Relaxed surfaces of WRe (P4/nmm)

Miller indices refer to the conventional cell with roughly a = 3.1 Å, c = 6.3 Å. A slab's termination, or an adsorbate's site, needn't be the most stable one. Unless it was free, the lattice is the bulk crystal's, which may come from another functional.

A (001) slab (4 Re and 4 W atoms), relaxed in r2SCAN:
8
Lattice="3.125 0 0 0 3.125 0 0 0 25.6635" pbc="T T F"
Re 2.344 2.344 7.493
W 0.781 0.781 8.808
W 2.344 2.344 10.496
Re 0.781 0.781 11.975
Re 2.344 2.344 13.688
W 0.781 0.781 15.168
W 2.344 2.344 16.856
Re 0.781 0.781 18.17

A (110) slab (14 Re and 14 W atoms), relaxed in r2SCAN:
28
Lattice="4.4194 0 0 0 6.3017 0 0 0 27.9982" pbc="T T F"
W 0 0.854 7.382
W 2.21 5.448 7.382
Re 2.21 2.3 7.493
Re 0 4.002 7.493
W 2.21 0.815 9.55
Re 0 2.269 9.568
Re 2.21 4.033 9.568
W 0 5.487 9.55
W 0 0.807 11.798
Re 2.21 2.309 11.788
Re 0 3.993 11.788
W 2.21 5.495 11.798
W 2.21 0.817 13.999
Re 0 2.315 13.999
Re 2.21 3.986 13.999
W 0 5.485 13.999
W 0 0.807 16.2
Re 2.21 2.309 16.211
Re 0 3.993 16.211
W 2.21 5.495 16.2
W 2.21 0.815 18.448
Re 0 2.269 18.431
Re 2.21 4.033 18.431
W 0 5.487 18.448
Re 2.21 2.3 20.505
Re 0 4.002 20.505
W 0 0.854 20.617
W 2.21 5.448 20.617

A (102) slab (14 Re and 14 W atoms), relaxed in r2SCAN:
28
Lattice="3.125 0 0 0 8.8754 0 0 0 28.1262" pbc="T T F"
W 0.781 6.686 7.347
W 2.344 4.45 7.414
Re 0.781 2.21 7.565
Re 2.344 8.813 7.584
Re 2.344 6.685 9.487
W 2.344 2.267 9.619
W 0.781 4.525 9.588
Re 0.781 0.097 9.724
Re 2.344 4.49 11.797
Re 0.781 6.792 11.835
W 2.344 0.073 11.886
W 0.781 2.332 11.88
W 2.344 6.715 14.028
W 0.781 0.106 14.099
Re 2.344 2.266 14.063
Re 0.781 4.555 14.063
W 2.344 4.489 16.246
W 0.781 6.748 16.24
Re 2.344 0.029 16.291
Re 0.781 2.331 16.329
Re 2.344 6.724 18.402
W 2.344 2.296 18.538
W 0.781 4.555 18.507
Re 0.781 0.136 18.639
Re 0.781 6.883 20.542
Re 2.344 4.611 20.561
W 0.781 2.371 20.712
W 2.344 0.135 20.779

A (114) slab (16 Re and 16 W atoms), relaxed in r2SCAN:
32
Lattice="4.4194 0 0 0 10.8552 0 0 0 23.8044" pbc="T T F"
W 0 3.986 7.545
Re 0 1.294 7.639
W 0 6.71 7.577
Re 0 9.406 7.731
W 2.21 2.238 8.593
W 2.21 5.005 8.609
Re 2.21 7.655 8.615
Re 2.21 10.383 8.619
W 0 0.512 9.994
W 0 3.256 9.966
Re 0 5.946 9.952
Re 0 8.668 10.082
Re 2.21 4.152 11.148
W 2.21 1.451 11.194
Re 2.21 6.872 11.226
W 2.21 9.554 11.194
Re 0 2.303 12.579
W 0 7.725 12.61
W 0 10.477 12.611
Re 0 5.024 12.656
Re 2.21 0.508 13.723
W 2.21 5.919 13.838
W 2.21 8.663 13.81
Re 2.21 3.23 13.852
Re 0 1.521 15.19
W 0 4.171 15.195
W 0 6.937 15.211
Re 0 9.647 15.186
Re 2.21 10.624 16.073
W 2.21 2.465 16.227
Re 2.21 7.882 16.166
W 2.21 5.19 16.259

A (111) slab (14 Re and 14 W atoms), relaxed in r2SCAN:
28
Lattice="4.4194 0 0 2.2097 6.6779 0 0 0 28.7992" pbc="T T F"
W 4.419 0.584 7.513
Re 2.21 1.821 8.11
Re 4.419 3.397 8.569
W 2.21 4.799 8.827
W 4.419 6.266 9.33
Re 4.419 1.045 9.928
Re 2.21 2.678 10.571
W 4.419 4.059 11.004
W 2.21 5.593 11.5
Re 2.21 0.339 11.953
Re 4.419 1.934 12.616
W 2.21 3.364 13.108
W 4.419 4.904 13.637
Re 2.21 6.305 14.123
Re 2.21 1.201 14.676
W 4.419 2.602 15.163
W 2.21 4.143 15.692
Re 4.419 5.572 16.183
Re 4.419 0.489 16.846
W 2.21 1.913 17.299
W 4.419 3.447 17.796
Re 2.21 4.828 18.228
Re 4.419 6.461 18.871
W 4.419 1.24 19.469
W 2.21 2.707 19.972
Re 4.419 4.109 20.23
Re 2.21 5.685 20.689
W 2.21 0.244 21.286

A (212) slab (18 Re and 18 W atoms), relaxed in r2SCAN:
36
Lattice="6.9877 0 0 1.3975 6.8937 0 0 0 25.0024" pbc="T T F"
W 3.074 2.541 7.51
W 1.008 0.697 7.551
Re 5.143 4.236 7.603
Re 7.266 5.948 7.693
W 5.218 1.381 8.578
W 7.303 3.124 8.552
Re 2.442 4.775 8.645
Re 4.529 6.594 8.605
Re 0.359 0.319 9.936
W 2.458 1.95 9.924
W 4.57 3.714 9.94
Re 6.646 5.4 10.045
Re 4.569 0.885 11.168
W 6.666 2.541 11.192
W 1.765 4.295 11.175
Re 3.88 5.96 11.225
Re 1.746 1.421 12.478
W 3.844 3.092 12.48
W 5.938 4.84 12.522
Re 8.037 6.512 12.525
Re 3.816 0.154 13.835
Re 5.903 1.973 13.778
W 1.03 3.638 13.827
W 3.117 5.392 13.811
Re 3.137 2.532 14.958
Re 1.039 0.721 15.067
W 5.213 4.218 15.062
W 7.325 5.983 15.079
Re 5.253 1.338 16.398
Re 7.34 3.158 16.358
W 2.48 4.809 16.45
W 4.565 6.551 16.424
Re 2.517 1.985 17.309
Re 4.64 3.697 17.399
W 0.389 0.342 17.452
W 6.709 5.392 17.492

A (103) slab (14 Re and 14 W atoms), relaxed in r2SCAN:
28
Lattice="3.125 0 0 0 11.296 0 0 0 26.4208" pbc="T T F"
Re 0.781 1.709 7.523
W 2.344 3.716 7.762
W 0.781 5.915 8.182
Re 2.344 7.94 8.771
Re 0.781 10.175 9.167
W 2.344 1.048 9.429
W 0.781 3.328 9.949
Re 2.344 5.438 10.281
Re 0.781 7.694 10.883
W 2.344 9.831 11.225
W 0.781 0.756 11.694
Re 2.344 2.853 12.076
Re 0.781 5.12 12.573
W 2.344 7.209 12.992
W 0.781 9.446 13.428
Re 2.344 0.24 13.848
Re 0.781 2.506 14.345
W 2.344 4.603 14.726
W 0.781 6.824 15.196
Re 2.344 8.962 15.537
Re 0.781 11.217 16.14
W 2.344 2.031 16.472
W 0.781 4.311 16.992
Re 2.344 6.481 17.254
Re 0.781 8.715 17.65
W 2.344 10.74 18.239
W 0.781 1.643 18.659
Re 2.344 3.65 18.898

A (101) slab (24 Re and 24 W atoms), relaxed in r2SCAN with the first 24 atoms held:
48
Lattice="6.25 0 0 0 7.034 0 0 0 31.5379" pbc="T T F"
Re 0.781 1.84 11.582
Re 3.906 1.84 11.582
Re 2.344 6.675 12.235
Re 5.469 6.675 12.235
W 0.781 4.638 12.969
W 3.906 4.638 12.969
W 2.344 2.489 13.648
W 5.469 2.489 13.648
Re 0.781 0.451 14.382
Re 3.906 0.451 14.382
Re 2.344 5.286 15.035
Re 5.469 5.286 15.035
W 0.781 3.249 15.769
W 3.906 3.249 15.769
W 2.344 1.1 16.447
W 5.469 1.1 16.447
Re 0.781 6.097 17.181
Re 3.906 6.097 17.181
Re 2.344 3.898 17.835
Re 5.469 3.898 17.835
W 0.781 1.861 18.569
W 3.906 1.861 18.569
W 2.344 6.746 19.247
W 5.469 6.746 19.247
W 0.781 0.458 7.646
W 2.324 5.331 8.116
W 5.488 5.331 8.116
Re 0.781 3.367 8.796
Re 3.906 3.307 8.864
Re 2.411 1.101 9.385
Re 5.402 1.101 9.385
W 3.906 6.101 10.132
W 0.781 6.098 10.176
W 2.346 3.897 10.823
W 5.466 3.897 10.823
Re 0.781 4.734 19.979
Re 3.906 4.728 20.058
Re 2.339 2.529 20.616
Re 5.474 2.529 20.616
W 3.906 0.469 21.347
W 0.781 0.427 21.387
W 2.333 5.382 22.162
W 5.479 5.382 22.162
Re 0.781 3.321 22.605
Re 3.906 3.268 22.68
Re 2.388 1.171 23.275
Re 5.424 1.171 23.275
W 3.906 6.261 24.01

A (113) slab (14 Re and 14 W atoms), relaxed in r2SCAN:
28
Lattice="4.4194 0 0 2.2097 9.1464 0 0 0 25.0515" pbc="T T F"
W 4.42 1.287 7.641
Re 2.211 7.816 8.046
Re 2.21 5.142 8.419
W 2.21 2.494 8.603
W 4.419 8.914 8.854
Re 4.42 6.248 9.217
Re 4.42 3.61 9.435
W 4.419 0.933 10.101
W 2.21 7.358 10.473
Re 2.211 4.657 10.855
Re 2.209 1.914 11.166
W 4.419 8.458 11.565
W 4.42 5.738 11.878
Re 4.419 3.114 12.198
Re 4.419 0.302 12.853
W 2.209 6.824 13.174
W 2.21 4.104 13.487
Re 2.21 1.502 13.885
Re 4.418 7.905 14.197
W 4.42 5.204 14.579
W 4.419 2.483 14.951
Re 2.209 8.952 15.616
Re 2.209 6.315 15.834
W 2.21 3.649 16.197
W 2.209 0.922 16.448
Re 4.419 7.42 16.633
Re 4.419 4.746 17.006
W 4.419 2.129 17.411

A (112) slab (14 Re and 14 W atoms), relaxed in r2SCAN:
28
Lattice="4.4194 0 0 0 7.6969 0 0 0 26.4717" pbc="T T F"
W 0 0.115 7.588
Re 2.21 3.785 7.626
W 0 5.118 8.249
Re 2.21 1.246 8.413
W 2.21 6.421 9.036
Re 0 2.603 9.098
Re 0 7.67 10.044
W 2.21 3.862 10.054
W 0 5.169 10.941
Re 2.21 1.347 11.066
W 0 2.584 11.827
Re 2.21 6.432 11.794
W 2.21 3.923 12.811
Re 0 0.071 12.878
Re 0 5.172 13.594
W 2.21 1.32 13.661
W 0 2.66 14.644
Re 2.21 6.508 14.678
Re 2.21 3.896 15.406
W 0 0.074 15.531
W 2.21 1.382 16.418
Re 0 5.27 16.428
Re 0 2.64 17.374
W 2.21 6.52 17.435
Re 2.21 3.998 18.059
W 0 0.125 18.223
Re 2.21 1.459 18.846
W 0 5.128 18.884

A (211) slab (16 Re and 16 W atoms), relaxed in r2SCAN:
32
Lattice="6.9877 0 0 -2.7951 6.4548 0 0 0 25.3244" pbc="T T F"
W 3.169 1.774 7.56
Re 5.196 3.372 7.965
Re 0.323 5.025 8.258
W 5.2 0.218 8.421
W 0.268 2.047 8.739
Re 2.413 3.657 8.988
Re 4.48 5.476 9.379
W 2.407 0.608 9.687
W 4.543 2.328 10.112
Re -0.378 3.988 10.486
Re 1.761 5.812 10.795
W -0.319 0.938 11.113
W 1.768 2.721 11.42
Re 3.878 4.316 11.782
Re -1.038 6.109 12.168
W 3.833 1.266 12.487
W -1.038 2.97 12.838
Re 1.038 4.582 13.156
Re 3.109 6.375 13.542
W 1.027 1.515 13.904
W 3.114 3.298 14.211
Re -1.761 4.879 14.529
Re 3.173 0.248 14.839
W 5.24 1.908 15.212
W 0.388 3.628 15.638
Re 2.508 5.215 15.946
Re 0.382 0.579 16.336
W 2.527 2.189 16.585
W 4.583 4.018 16.903
Re -0.323 5.666 17.066
Re 4.587 0.864 17.36
W -0.374 2.463 17.765
